Relaxed structures: amorphous Ta63La27Si10 oxide

A learned potential made each cell by melting and quenching, and DFT then relaxed it at 0 K.

A cell of the glass, with its volume free (La8O68Si3Ta20), relaxed in r2SCAN+rVV10:
99
Lattice="11.122 0 0 0 11.122 0 0 0 11.122" pbc="T T T"
La 5.713 1.903 0.066
O 3.318 7.516 0.138
O 3.333 1.799 0.241
O 0.773 6.412 0.159
Ta 7.382 5.227 0.482
O 5.562 6.168 0.502
La 9.605 7.521 0.556
Ta 2.592 9.323 0.667
O 1.657 11.003 0.818
O 3.283 5.029 0.913
O 9.249 9.772 0.904
O 9.248 4.8 1.06
O 7.339 0.804 1.367
O 6.067 3.966 1.51
O 7.708 6.798 1.621
Ta 2.104 6.423 1.672
O 3.926 10.137 1.739
La 5.801 8.176 1.935
O 1.564 8.263 1.942
O 1.575 2.373 1.986
Ta 2.86 0.965 2.075
O 10.307 0.496 2.3
Ta 8.476 10.873 2.255
O 4.65 1.62 2.369
Ta 4.725 5.03 2.393
Si 9.596 4.894 2.644
O 3.792 6.811 2.623
O 1.527 5.155 2.895
O 10.177 6.433 2.872
O 7.356 9.554 3.172
O 10.57 3.778 3.25
O 8.225 4.59 3.421
O 1.651 10.859 3.378
Ta 1.267 3.343 3.606
O 3.931 3.891 3.597
O 5.936 5.911 3.603
O 10.402 9.176 3.94
Ta 11.069 11.074 3.976
O 2.846 1.729 4.054
O 8.636 0.377 4.21
O 5.778 0.456 4.232
Ta 4.788 2.103 4.362
O 0.227 1.804 4.59
Ta 10.283 7.386 4.633
O 6.186 3.37 4.838
Ta 7.195 5.056 4.949
Ta 7.063 10.426 5.027
O 8.635 6.612 5.107
O 0.657 6.543 5.194
O 1.826 3.801 5.34
O 6.132 8.861 5.524
O 10.924 10.877 6.019
O 4.355 1.651 6.18
La 9.034 2.096 6.228
O 8.394 4.264 6.24
O 6.447 6.101 6.438
O 3.916 7.307 6.358
O 8.457 10.133 6.365
La 1.852 1.679 6.501
O 6.612 0.516 6.579
La 2.323 5.636 6.645
O 10.217 8.042 6.644
Ta 5.549 7.697 7.042
Ta 9.99 9.739 7.331
O 3.277 10.696 7.284
O 11.041 2.83 7.492
Ta 5.102 0.399 7.702
La 8.782 6.15 7.836
O 2.661 3.429 7.866
O 5.419 9.515 8.033
O 7.41 8.048 8.067
O 1.814 8.239 8.072
O 0.339 5.47 8.179
O 8.251 2.113 8.287
O 0.282 10.462 8.46
Si 0.057 3.913 8.698
Ta 2.194 10.051 8.697
O 5.105 6.755 8.808
O 4.464 1.699 8.886
O 8.956 10.056 9.047
O 1.95 0.975 9.11
O 9.637 4.142 9.247
O 2.53 5.968 9.23
O 6.375 0.221 9.328
O 10.243 7.474 9.32
Ta 7.09 9.559 9.261
Ta 0.958 7.149 9.476
Ta 2.803 2.662 9.609
Si 8.67 2.846 9.646
O 1.033 3.44 9.927
O 4.341 4.034 9.962
O 7.96 6.162 10.137
O 3.455 9.918 10.058
Ta 4.181 5.905 10.189
O 7.393 3.526 10.432
O 1.076 8.951 10.408
O 9.473 1.894 10.643
La 10.743 0.157 10.726
O 6.753 8.923 10.933

A cell of the glass, with its volume free (La9O67Si3Ta19), relaxed in r2SCAN+rVV10:
98
Lattice="11.3616 0 0 0 11.3616 0 0 0 11.3616" pbc="T T T"
Ta 2.959 1.756 0.143
O 10.676 4.357 0.321
O 2.924 8.825 0.477
La 9.363 6.707 0.552
O 9.339 9.274 0.921
O 3.941 0.034 0.98
O 0.402 7.656 1.062
La 0.729 9.997 1.052
Ta 5.753 0.67 1.161
O 4.479 2.371 1.202
O 5.84 4.706 1.197
O 8.518 0.979 1.3
Ta 0.865 3.788 1.357
O 6.3 10.328 1.685
O 1.821 2.133 1.809
O 1.759 5.244 2.016
O 5.549 7.362 2.303
La 4.196 9.244 2.421
O 8.045 5.753 2.519
O 10.523 6.011 2.527
Ta 6.076 5.687 2.707
O 10.922 11.14 2.72
Ta 0.761 7.107 2.83
O 6.257 1.293 2.909
O 11.078 3.48 2.992
O 2.119 10.323 2.958
La 8.682 10.425 2.969
O 8.158 3.371 3.338
O 2.702 7.264 3.289
La 3.673 1.981 3.563
Ta 9.474 4.826 3.603
O 4.454 4.914 3.574
O 0.233 8.691 3.629
O 2.182 3.668 4.162
Ta 2.758 5.534 4.248
O 8.123 8.55 4.21
Ta 0.724 10.627 4.216
O 1.224 1.199 4.433
Ta 7.222 2.153 4.377
O 0.853 5.932 4.512
O 4.12 11.255 4.611
O 6.533 5.965 4.849
O 5.497 2.734 4.854
Ta 0.464 2.935 4.894
O 9.221 6.117 4.946
O 8.23 0.639 4.962
O 10.137 3.87 5.188
O 10.309 10.416 5.196
Ta 7.669 7.358 5.512
O 1.838 10.332 5.803
O 7.661 3.124 6.036
O 3.389 5.801 5.986
O 10.774 1.664 6.155
Ta 3.341 0.094 6.296
O 3.333 1.95 6.295
O 6.304 8.454 6.321
O 1.039 3.767 6.44
Ta 9.711 0.28 6.523
La 5.439 4.388 6.498
La 10.573 5.451 6.986
O 8.654 7.148 7.193
O 4.831 10.815 7.323
O 3.896 7.964 7.381
Si 7.862 2.641 7.586
O 8.303 1.071 7.661
O 1.169 6.533 7.672
Ta 5.323 9.08 7.901
O 10.778 10.884 7.906
O 2.062 0.414 8.024
Ta 2.938 6.41 7.96
O 9.113 3.542 8.085
O 6.472 5.764 8.238
O 6.437 2.967 8.261
O 3.693 4.689 8.333
La 2.144 2.867 8.359
O 0.193 4.037 8.929
O 6.837 8.574 8.892
Ta 7.757 6.883 9.058
Ta 0.905 10.821 9.157
O 1.805 9.22 9.444
O 9.427 5.682 9.502
O 4.425 9.27 9.643
O 3.109 6.998 9.797
Ta 9.988 3.813 9.878
O 3.856 2.207 9.952
O 9.156 8.216 9.955
O 10.178 1.856 10.225
O 8.353 10.856 10.236
Si 3.121 8.56 10.271
La 5.838 4.03 10.35
O 10.828 10.241 10.417
O 8.121 3.281 10.644
O 1.624 0.421 10.695
Si 9.319 9.641 10.677
O 7.264 6.319 10.777
O 6.434 1.315 10.881
Ta 8.431 1.314 10.897
O 1.822 3.338 11.051

A cell of the glass, with its volume free (La8O68Si3Ta20), relaxed in r2SCAN+rVV10:
99
Lattice="11.2376 0 0 0 11.2376 0 0 0 11.2376" pbc="T T T"
Ta 9.385 0.871 0.275
O 2.802 1.402 0.267
O 1.066 3.312 0.306
O 0.002 0.481 0.4
O 2.318 9.696 0.363
O 4.929 10.018 0.456
O 10.093 7.553 0.648
Ta 8.509 6.483 0.715
O 8.3 2.113 1.235
Ta 1.783 0.123 1.323
O 8.977 4.716 1.386
O 3.238 3.864 1.487
O 5.27 6.024 1.464
La 1.193 7.755 1.707
O 8.842 10.889 1.731
O 0.736 5.509 2.035
Si 4.889 10.408 1.988
Ta 1.329 3.832 2.214
O 3.553 11.221 2.443
O 1.395 1.63 2.512
O 8.144 6.924 2.527
O 0.965 10.082 2.53
O 6.155 0.07 2.562
Ta 8.313 3.418 2.64
O 6.562 3.777 2.744
O 4.958 9.096 2.936
O 3.024 7.175 2.999
O 10.855 3.178 3.157
Ta 7.917 11.197 3.374
La 4.661 4.921 3.514
O 10.662 7.569 3.58
O 8.299 1.708 3.83
Si 3.982 8.156 3.828
O 2.253 3.877 3.967
O 8.832 4.677 4.143
Ta 9.167 6.588 4.114
Ta 0.57 1.874 4.314
O 8.964 9.843 4.308
O 5.031 7.196 4.611
La 0.141 9.633 4.595
O 10.616 0.62 4.815
O 3.138 9.191 4.8
La 4.48 0.413 4.885
O 2.26 1.201 4.906
O 6.777 10.554 5.024
O 4.472 2.849 5.067
O 7.945 7.489 5.18
O 5.996 5.186 5.788
O 0.683 3.044 5.883
Ta 2.73 3.123 5.872
O 10.222 6.096 5.852
Ta 7.95 9.338 6.006
O 1.129 7.776 6.101
La 9.538 3.726 6.344
Ta 5.571 6.862 6.547
O 7.553 2.488 6.581
O 9.923 8.634 6.607
Si 10.922 7.303 6.681
O 1.173 10.279 6.696
O 3.201 4.624 6.839
O 3.757 7.397 6.789
Ta 2.643 9.093 6.792
O 3.887 10.534 6.889
O 6.563 8.458 6.979
O 3.307 1.898 7.234
O 8.363 10.616 7.351
La 5.678 3.648 7.531
O 5.892 0.999 7.604
O 9.651 1.655 7.653
Ta 7.846 1.215 7.983
O 8.011 4.748 7.982
O 0.009 6.769 8.18
O 5.403 6.037 8.272
La 10.817 10.858 8.266
Ta 4.165 0.645 8.496
O 10.442 4.125 8.608
La 2.892 6.168 8.738
O 2.604 8.63 8.668
O 0.745 1.502 8.984
O 5.11 10.303 9.223
O 7.41 2.593 9.306
O 2.069 3.916 9.422
O 2.753 11.024 9.414
Ta 8.538 4.161 9.634
O 4.383 2.204 9.66
Ta 0.297 3.06 9.713
O 10.66 9.088 9.709
O 8.736 0.305 9.884
Ta 10.847 7.31 10
O 9.441 5.921 10.172
Ta 3.736 9.48 10.224
O 4.325 4.759 10.394
O 4.253 7.561 10.401
O 9.805 2.726 10.601
O 1.287 6.89 10.635
O 7.167 4.971 10.741
Ta 3.172 3.184 10.888
Ta 5.543 6.208 10.955
O 7.09 7.439 11.149

A cell of the glass, with its volume free (La9O67Si3Ta19), relaxed in r2SCAN+rVV10:
98
Lattice="11.1533 0 0 0 11.1533 0 0 0 11.1533" pbc="T T T"
O 9.463 3.247 0.233
O 2.104 7.34 0.194
Ta 2.846 2.995 0.383
O 7.678 5.426 0.351
Ta 8.849 6.975 0.449
O 3.213 10.642 0.473
Ta 7.627 0.444 0.746
Ta 3.171 6.062 0.854
O 1.546 1.698 0.975
O 9.483 0.677 1.101
O 2.011 4.397 1.534
O 0.571 10.476 1.465
O 6.218 10.457 1.547
O 4.141 2.811 1.697
O 7.249 7.684 1.739
O 5.014 5.763 1.833
La 10.875 2.981 2.041
La 6.476 3.675 2.023
O 4.44 8.494 2.05
O 9.69 7.197 2.132
O 7.24 1.274 2.673
O 8.719 9.675 2.707
Ta 10.228 10.748 2.678
O 2.589 6.409 2.78
Ta 5.617 7.286 2.826
La 2.575 10.478 3.05
O 8.774 4.003 3.182
Ta 6.314 10.867 3.432
Ta 8.5 7.758 3.558
O 9.909 1.232 3.666
La 3.112 3.93 3.708
O 4.632 0.216 3.767
O 0.21 4.243 3.91
O 7.202 6.412 3.889
O 5.356 4.021 3.992
O 6.519 8.92 3.956
O 0.134 10.029 4.008
O 1.96 1.337 4.228
Si 2.858 7.128 4.2
O 4.48 6.873 4.426
O 2.378 8.634 4.392
O 9.904 6.669 4.525
Ta 9.69 4.75 4.596
O 7.47 11.121 5.015
Ta 8.698 1.456 5.274
O 2.021 6.209 5.29
O 8.774 8.753 5.252
Si 2.201 1.695 5.78
O 9.883 3.113 5.789
O 2.961 3.131 5.855
La 0.095 8.575 5.9
O 7.446 2.59 6.062
O 8.385 5.042 6.131
La 5.776 5.139 6.112
Ta 7.049 9.062 6.139
O 5.337 10.008 6.209
O 6.474 7.418 6.403
O 3.141 0.634 6.64
O 9.492 0.674 6.692
O 0.969 1.935 6.822
Si 2.219 6.292 6.953
O 3.658 5.655 7.246
O 0.598 10.436 7.15
Ta 8.751 3.637 7.424
O 1.799 7.794 7.374
Ta 4.459 10.85 7.604
O 1.134 5.384 7.792
O 4.959 3.345 7.865
O 7.517 9.58 7.888
Ta 11.086 0.726 8.009
O 9.991 8.347 8.119
La 2.593 3.589 8.23
O 6.492 5.579 8.394
O 10.183 2.659 8.488
O 9.325 5.009 8.606
O 5.601 0.715 8.662
O 7.515 2.876 8.665
O 3.961 9.616 8.83
O 9.826 10.925 9.211
Ta 5.753 2.598 9.335
Ta 8.861 9.323 9.261
O 1.225 1.014 9.438
La 0.62 7.383 9.496
O 3.799 2.248 10.038
Ta 10.325 4.02 9.988
O 1.123 9.539 10.01
Ta 6.307 5.921 10.134
O 7.497 7.587 10.147
O 0.952 3.627 10.288
O 7.518 10.292 10.544
O 5.728 4.112 10.587
O 3.189 4.773 10.593
O 4.746 6.913 10.696
O 9.767 8.493 10.809
O 10.288 5.853 10.871
La 5.095 9.265 10.882
Ta 1.512 10.996 10.972
O 6.715 1.82 11.131

A cell of the glass, with its volume free (La8O68Si3Ta20), relaxed in r2SCAN+rVV10:
99
Lattice="11.3094 0 0 0 11.3094 0 0 0 11.3094" pbc="T T T"
O 9.585 5.846 0.117
O 5.814 8.912 0.447
O 7.529 4.055 0.522
O 8.266 10.104 0.575
O 0.996 6.505 0.738
O 2.293 10.091 0.705
O 10.891 2.871 1.08
Ta 3.023 5.411 1.341
O 6.837 6.413 1.271
O 9.801 8.057 1.422
O 3.77 7.091 1.541
O 6.039 0.825 1.659
Si 9.292 9.581 1.703
O 4.576 4.362 1.816
Ta 4.889 2.23 1.867
O 10.586 10.578 1.944
O 8.84 1.42 2.066
La 10.719 4.963 2.157
Ta 1.31 10.35 2.187
O 1.078 0.928 2.311
Ta 6.815 4.705 2.365
O 1.866 4.709 2.634
Ta 10.612 1.564 2.677
O 0.816 8.516 2.757
O 6.321 2.941 2.946
La 5.818 7.964 3.042
O 3.667 1.5 3.078
O 8.543 4.75 3.056
O 8.393 9.595 3.079
O 2.599 10.45 3.594
O 5.431 10.366 3.683
O 10.887 3.111 3.78
O 6.197 5.671 3.821
La 7.481 0.675 3.91
O 10.834 6.082 4.268
Ta 4.096 0.024 4.372
O 10.146 0.743 4.384
Ta 0.383 7.793 4.403
O 7.699 7.701 4.659
Si 8.541 9.078 4.695
O 1.981 6.671 4.763
O 4.436 7.706 4.818
O 10.119 8.732 4.927
O 5.366 1.485 5.034
La 1.586 4.313 5.088
O 8.23 2.533 5.182
La 8.207 5.477 5.294
O 1.389 9.03 5.472
O 7.948 10.313 5.485
Si 3.436 6.742 5.575
Ta 9.917 2.085 5.827
O 3.67 5.164 5.828
O 3.868 10.591 6.167
O 0.609 2.424 6.259
O 3.234 2.355 6.293
Ta 5.098 2.54 6.602
O 6.461 3.974 6.749
O 9.832 3.956 6.691
O 2.944 7.509 7.016
Ta 2.358 9.626 6.962
O 9.33 6.521 7.107
O 1.372 11.205 7.054
O 9.634 0.985 7.218
O 0.729 5.519 7.261
O 5.708 1.039 7.541
Ta 1.768 1.748 7.609
Ta 10.164 5.209 8.067
O 0.881 8.736 8.066
Ta 1.467 6.971 8.329
O 4.732 3.399 8.509
O 2.047 3.393 8.552
Ta 6.608 4.111 8.711
O 3.276 9.867 8.725
Ta 4.86 11.054 8.703
O 3.374 1.151 8.849
La 10.325 10.677 8.81
O 0.524 1.258 8.982
O 8.339 5.067 9.046
O 5.726 9.249 8.953
O 7.239 2.573 9.345
O 11.091 6.587 9.357
O 8.098 10.617 9.426
O 10.663 3.824 9.55
O 2.597 6.958 9.736
Ta 3.305 2.987 10.004
O 6.02 5.414 9.981
O 7.965 7.663 10.246
O 5.565 0.044 10.331
Ta 7.074 9.303 10.366
Ta 11.266 2.383 10.527
O 9.988 1.021 10.634
O 11.112 9.063 10.559
O 3.06 4.658 10.905
La 3.718 8.641 10.889
O 1.852 2.245 10.982
Ta 7.691 5.795 10.962
La 7.698 1.236 11.213
Ta 10.873 7.371 11.208
O 4.636 2.413 11.276

A cell of the glass, with its volume free (La8O70Si4Ta20), relaxed in r2SCAN+rVV10:
102
Lattice="11.4302 0 0 0 11.4302 0 0 0 11.4302" pbc="T T T"
O 7.016 2.71 0.028
O 0.988 7.012 0.006
O 8.826 4.552 0.097
O 9.919 7.163 0.068
La 3.717 8.557 0.389
O 1.157 0.703 0.505
O 4.644 3.415 0.485
Si 0.732 5.545 0.647
O 10.067 0.43 0.867
O 2.164 4.798 0.854
Ta 8.439 6.229 0.858
La 10.604 2.892 1.192
O 11.028 9.409 1.275
O 8.233 9.053 1.435
Ta 6.231 3.431 1.795
O 6.929 5.131 1.797
O 11.26 5.23 1.913
Ta 0.186 11.274 2.031
O 3.879 1.097 2.41
O 3.119 7.516 2.404
O 1.929 10.512 2.368
O 8.832 6.777 2.664
Ta 9.798 8.647 2.74
O 7.275 2.277 2.813
O 4.353 9.934 2.877
O 0.198 1.415 2.981
O 9.591 3.509 2.986
O 5.904 7.78 2.955
Si 3.278 11.12 3.014
O 4.867 3.53 3.173
O 11.151 7.663 3.387
O 10.623 10.362 3.52
Ta 4.271 8.104 3.678
Ta 3.819 2.219 4.051
La 10.7 5.511 4.204
O 2.233 3.007 4.311
O 8.747 9.03 4.31
O 2.959 0.273 4.514
Ta 8.543 2.811 4.46
La 7.174 6.587 4.551
O 7.545 4.335 4.678
O 9.432 0.855 4.761
O 4.669 6.697 5.083
Ta 9.594 10.497 5.325
La 0.375 1.917 5.44
O 1.158 5.843 5.374
O 10.06 3.405 5.497
O 3.803 9.051 5.453
O 4.824 1.74 5.644
O 7.51 1.914 5.933
O 9.148 6.464 5.886
O 11.349 11.103 6.247
O 6.494 8.2 6.331
O 7.953 10.51 6.329
O 2.293 1.677 6.848
Si 1.755 5.784 6.822
Ta 4.422 7.649 6.761
O 10.118 9.125 6.83
La 3.513 11.134 6.794
Ta 6.144 1.981 7.108
O 5.9 3.887 7.132
O 2.613 4.424 7.093
O 2.676 7.072 7.244
Ta 6.738 9.659 7.512
O 5.974 0.028 7.756
O 0.437 5.804 7.911
O 5.299 6.34 7.891
La 9.401 7.039 7.87
O 4.785 9.203 7.905
Ta 11.177 10.256 8.043
O 0.476 2.834 8.106
Ta 2.77 2.854 8.241
O 4.405 1.794 8.328
Si 5.64 4.863 8.397
O 1.659 10.681 8.36
O 9.723 11.413 8.468
O 7.164 2.221 8.847
O 9.578 4.467 8.928
O 7.602 8.846 8.944
O 11.218 8.466 8.998
Ta 0.068 4.329 9.054
O 4.411 4.158 9.213
O 6.97 4.891 9.341
O 2.248 1.669 9.704
O 2.045 4.258 9.659
Ta 8.117 3.459 9.989
O 11.354 10.78 10.115
O 9.574 2.129 10.332
Ta 9.52 0.162 10.436
La 5.548 0.857 10.419
Ta 1.879 11.368 10.359
O 9.446 9.543 10.626
O 7.672 11.237 10.616
O 3.662 11.004 10.781
Ta 11.308 8.588 10.948
O 1.695 9.358 10.941
O 11.384 4.559 10.972
Ta 3.549 4.651 10.986
O 4.153 6.348 11.013
Ta 7.546 9.106 11.131
O 7.236 7.173 11.187
O 5.793 9.676 11.285
